Relaxed surfaces of MgSnO3 (Pm-3m)

Miller indices refer to the conventional cell with roughly a = 4.0 Å. A slab's termination, or an adsorbate's site, needn't be the most stable one. Unless it was free, the lattice is the bulk crystal's, which may come from another functional.

A (210) slab (12 Mg, 36 O and 12 Sn atoms), relaxed in r2SCAN with the first 26 atoms held:
60
Lattice="7.9609 0 0 0 8.9006 0 0 0 25.0007" pbc="T T F"
O 0 0.89 10.72
Sn 1.99 0.89 10.72
O 3.98 0.89 10.72
Sn 5.971 0.89 10.72
O 1.99 5.34 10.72
O 5.971 5.34 10.72
Mg 0 3.56 11.61
Mg 3.98 3.56 11.61
O 1.99 8.011 11.61
O 5.971 8.011 11.61
O 1.99 1.78 12.5
O 5.971 1.78 12.5
O 0 6.23 12.5
Sn 1.99 6.23 12.5
O 3.98 6.23 12.5
Sn 5.971 6.23 12.5
Mg 0 0 13.39
Mg 3.98 0 13.39
O 1.99 4.45 13.39
O 5.971 4.45 13.39
O 0 2.67 14.28
Sn 1.99 2.67 14.28
O 3.98 2.67 14.28
Sn 5.971 2.67 14.28
O 1.99 7.12 14.28
O 5.971 7.12 14.28
O 4.104 8.751 7.148
O 7.838 8.751 7.148
Sn 5.971 8.338 7.361
O 1.99 6.124 7.933
O 5.971 6.474 8.092
Mg 0.674 7.479 8.38
Mg 3.306 7.479 8.38
O 4.042 3.868 8.535
O 7.899 3.868 8.535
O 5.971 0.996 8.647
Mg 0.057 1.679 8.631
Mg 3.923 1.679 8.631
Sn 1.99 4.442 8.932
O 1.99 8.8 8.91
Sn 5.971 4.535 9
O 1.99 2.437 9.227
O 5.971 2.941 10.285
O 1.99 0.646 14.56
O 5.971 0.604 14.614
Mg 0.292 6.097 14.883
Mg 3.688 6.097 14.883
O 5.971 6.121 15.456
O 3.998 7.92 15.776
O 7.943 7.92 15.776
Sn 5.971 8.202 16.128
Sn 1.99 8.277 16.132
O 5.971 2.981 16.301
O 1.99 3.332 16.275
O 1.99 6.141 16.556
Mg 4.361 1.839 16.708
Mg 7.58 1.839 16.708
O 1.99 0.843 17.401
O 5.971 0.671 17.507
Sn 1.99 4.582 17.795

A (100) slab (8 Mg, 24 O and 8 Sn atoms), relaxed in r2SCAN with the first 16 atoms held:
40
Lattice="5.6292 0 0 0 5.6292 0 0 0 30.2419" pbc="T T F"
Sn 2.815 0 13.131
O 1.407 1.407 13.131
O 4.222 1.407 13.131
Sn 0 2.815 13.131
O 1.407 4.222 13.131
O 4.222 4.222 13.131
Mg 0 0 15.121
O 2.815 0 15.121
O 0 2.815 15.121
Mg 2.815 2.815 15.121
Sn 2.815 0 17.111
O 1.407 1.407 17.111
O 4.222 1.407 17.111
Sn 0 2.815 17.111
O 1.407 4.222 17.111
O 4.222 4.222 17.111
O 2.815 0 6.971
Mg 0 0 7.738
Sn 2.815 0 8.891
O 1.203 1.26 9.02
O 4.426 1.26 9.02
O 1.203 4.369 9.02
O 4.426 4.369 9.02
Sn 0 2.815 9.225
Mg 0 0 10.342
O 2.815 0 11.049
O 0 2.815 11.167
Mg 2.815 2.815 12.022
Mg 0 0 18.22
O 2.815 0 19.074
O 0 2.815 19.193
Mg 2.815 2.815 19.899
Sn 2.815 0 21.017
O 1.611 1.555 21.222
O 4.018 1.555 21.222
O 1.611 4.074 21.222
O 4.018 4.074 21.222
Sn 0 2.815 21.351
Mg 2.815 2.815 22.504
O 0 2.815 23.271

A (210) slab (6 Mg, 18 O and 6 Sn atoms), relaxed in r2SCAN with the first 10 atoms held:
30
Lattice="3.9805 0 0 0 8.9006 0 0 0 24.1107" pbc="T T F"
O 1.99 2.67 10.72
Mg 0 7.12 10.72
O 0 0.89 11.61
Sn 1.99 0.89 11.61
O 1.99 5.34 11.61
Mg 0 3.56 12.5
O 1.99 8.011 12.5
O 1.99 1.78 13.39
O 0 6.23 13.39
Sn 1.99 6.23 13.39
O 1.99 1.288 7.38
O 1.99 6.46 7.42
Mg 0 2.184 7.71
Mg 0 6.131 7.685
O 1.99 3.691 8.039
O 0 8.13 8.107
Sn 1.99 8.365 8.088
O 0 5.381 9.587
Sn 1.99 4.492 9.807
O 1.99 8.2 10.088
O 1.99 4.213 13.703
Mg 0 0.897 13.8
O 0 2.617 14.832
Sn 1.99 2.881 15.217
O 1.99 6.487 15.462
O 1.99 0.792 15.826
Mg 0 5.37 16.205
O 1.99 4.236 16.645
Sn 1.99 7.984 16.679
O 0 7.401 17.162

A (211) slab (7 Mg, 21 O and 7 Sn atoms), relaxed in r2SCAN with the first 15 atoms held:
35
Lattice="5.6292 0 0 0 6.8944 0 0 0 24.8826" pbc="T T F"
O 1.407 2.298 10.41
O 4.222 2.298 10.41
Sn 0 1.149 11.223
Mg 0 4.596 11.223
O 2.815 4.596 11.223
O 1.407 0 12.035
O 4.222 0 12.035
O 0 2.298 12.848
Mg 2.815 2.298 12.848
Sn 2.815 5.745 12.848
O 1.407 4.596 13.66
O 4.222 4.596 13.66
Mg 0 0 14.473
O 2.815 0 14.473
Sn 0 3.447 14.473
O 2.815 2.039 8.019
O 1.194 0.714 8.093
O 4.436 0.714 8.093
Sn 0 5.885 8.224
Mg 0 2.446 8.332
O 1.261 4.263 8.31
O 4.368 4.263 8.31
Sn 2.815 3.628 9.442
Mg 2.815 0.808 9.579
O 0 6.146 10.13
O 1.433 2.184 15.115
O 4.196 2.184 15.115
Mg 2.815 3.628 15.808
Sn 2.815 0.929 16.211
O 0 4.044 16.465
O 1.166 0.012 16.768
O 4.463 0.012 16.768
Mg 0 1.893 16.828
O 2.815 2.523 17.406
Sn 0 5.583 17.875
